Relaxed structures: Fm-3m Pt(100) on Pnnm FeP2(101)

4 cells of Pt(100) on 1 of FeP2(101), with [01-1] along [10-1]; the film is strained by +1.0% and +0.9% in the plane and −1.5% along its normal. The learned potential PET-MAD placed the film on the substrate, for up to three pairs of terminations. DFT then relaxed up to 6 Å on each side of the interface, with the rest of the substrate held and the rest of the film rigid, and the same atoms of each slab alone.

The interface (20 Fe, 40 P and 24 Pt atoms), relaxed in r2SCAN+rVV10:
84
Lattice="5.6158 0 0 0 5.6211 0 0 0 48" pbc="T T F"
P 5.399 3.595 7.288
P 2.589 4.847 7.287
Fe 3.391 2.865 7.633
Fe 0.584 5.574 7.63
P 4.145 0.76 7.771
P 1.336 2.056 7.771
P 4.111 3.536 9.528
P 1.305 4.899 9.525
Fe 4.841 0.008 9.936
Fe 2.03 2.805 9.935
P 2.793 0.748 10.315
P 5.598 2.064 10.316
P 2.808 3.545 11.873
P 0 4.886 11.873
Fe 3.544 0 12.279
Fe 0.736 2.811 12.279
P 1.471 0.735 12.684
P 4.279 2.076 12.684
P 1.499 3.545 14.247
P 4.307 4.886 14.247
Fe 2.235 0 14.653
Fe 5.043 2.811 14.653
P 0.163 0.735 15.058
P 2.971 2.076 15.058
P 0.191 3.545 16.621
P 2.999 4.886 16.621
Fe 0.927 0 17.027
Fe 3.735 2.811 17.027
P 4.47 0.735 17.432
P 1.662 2.076 17.432
P 4.498 3.545 18.995
P 1.69 4.886 18.995
Fe 5.234 0 19.401
Fe 2.426 2.811 19.401
P 3.162 0.735 19.807
P 0.354 2.076 19.807
P 3.19 3.545 21.37
P 0.382 4.886 21.37
Fe 3.925 0 21.775
Fe 1.117 2.811 21.775
P 1.853 0.735 22.181
P 4.661 2.076 22.181
P 1.881 3.545 23.744
P 4.689 4.886 23.744
Fe 2.617 0 24.149
Fe 5.425 2.811 24.149
P 0.552 0.734 24.563
P 3.36 2.077 24.563
P 0.581 3.546 26.112
P 3.389 4.885 26.112
Fe 4.138 2.818 26.523
Fe 1.33 5.613 26.523
P 4.875 0.738 26.909
P 2.067 2.072 26.91
P 4.818 3.599 28.562
P 2.01 4.832 28.562
Fe 5.575 0.04 28.86
Fe 2.767 2.77 28.86
P 3.458 0.733 29.247
P 0.65 2.077 29.248
Pt 4.417 2.867 31.006
Pt 1.609 5.562 31.006
Pt 1.636 2.816 31.178
Pt 4.443 5.613 31.178
Pt 0.208 1.413 33.114
Pt 3.016 1.394 33.114
Pt 0.198 4.22 33.105
Pt 3.006 4.208 33.105
Pt 4.426 2.816 35.05
Pt 1.618 5.611 35.05
Pt 4.426 0.004 35.054
Pt 1.618 2.803 35.054
Pt 0.218 1.403 36.977
Pt 3.026 1.403 36.977
Pt 0.218 4.214 36.977
Pt 3.026 4.214 36.977
Pt 1.623 2.808 38.908
Pt 4.431 2.808 38.908
Pt 1.623 5.619 38.908
Pt 4.431 5.619 38.908
Pt 0.22 1.405 40.791
Pt 3.028 1.405 40.791
Pt 0.22 4.215 40.791
Pt 3.028 4.215 40.791

The slab of Pnnm FeP2(101) alone (20 Fe and 40 P atoms), relaxed in r2SCAN+rVV10:
60
Lattice="5.6158 0 0 0 5.6211 0 0 0 35.84" pbc="T T F"
P 5.399 3.595 6.998
P 2.589 4.847 6.997
Fe 3.391 2.865 7.343
Fe 0.584 5.574 7.34
P 4.145 0.76 7.481
P 1.336 2.056 7.481
P 4.111 3.536 9.238
P 1.305 4.899 9.236
Fe 4.841 0.008 9.646
Fe 2.03 2.805 9.645
P 2.793 0.748 10.025
P 5.598 2.064 10.026
P 2.808 3.545 11.583
P 0 4.886 11.583
Fe 3.544 0 11.989
Fe 0.736 2.811 11.989
P 1.471 0.735 12.394
P 4.279 2.076 12.394
P 1.499 3.545 13.957
P 4.307 4.886 13.957
Fe 2.235 0 14.363
Fe 5.043 2.811 14.363
P 0.163 0.735 14.768
P 2.971 2.076 14.768
P 0.191 3.545 16.331
P 2.999 4.886 16.331
Fe 0.927 0 16.737
Fe 3.735 2.811 16.737
P 4.47 0.735 17.142
P 1.662 2.076 17.142
P 4.498 3.545 18.706
P 1.69 4.886 18.706
Fe 5.234 0 19.111
Fe 2.426 2.811 19.111
P 3.162 0.735 19.517
P 0.354 2.076 19.517
P 3.19 3.545 21.079
P 0.382 4.886 21.079
Fe 3.925 0 21.485
Fe 1.117 2.811 21.485
P 1.853 0.735 21.89
P 4.661 2.076 21.89
P 1.881 3.545 23.454
P 4.689 4.886 23.454
Fe 2.617 0 23.859
Fe 5.425 2.811 23.859
P 0.551 0.731 24.269
P 3.359 2.079 24.269
P 0.565 3.551 25.83
P 3.373 4.88 25.829
Fe 4.125 2.821 26.238
Fe 1.316 5.61 26.238
P 4.848 0.74 26.623
P 2.04 2.07 26.623
P 4.814 3.56 28.323
P 2.006 4.871 28.323
Fe 5.557 0.058 28.553
Fe 2.749 2.751 28.553
P 3.545 0.779 28.891
P 0.737 2.031 28.891

The strained slab of Fm-3m Pt(100) alone (24 Pt atoms), relaxed in r2SCAN+rVV10:
24
Lattice="5.6158 0 0 0 5.6211 0 0 0 23.04" pbc="T T F"
Pt 1.695 2.807 6.746
Pt 4.503 2.807 6.746
Pt 1.695 5.616 6.746
Pt 4.503 5.616 6.746
Pt 0.291 1.401 8.634
Pt 3.099 1.401 8.634
Pt 0.291 4.211 8.635
Pt 3.099 4.211 8.635
Pt 1.695 2.805 10.554
Pt 4.503 2.805 10.554
Pt 1.695 5.616 10.554
Pt 4.503 5.616 10.554
Pt 0.291 1.399 12.484
Pt 3.099 1.399 12.484
Pt 0.291 4.21 12.484
Pt 3.099 4.21 12.484
Pt 1.696 2.804 14.414
Pt 4.504 2.804 14.414
Pt 1.696 5.615 14.414
Pt 4.504 5.615 14.414
Pt 0.294 1.401 16.297
Pt 3.102 1.401 16.297
Pt 0.294 4.212 16.297
Pt 3.102 4.212 16.297
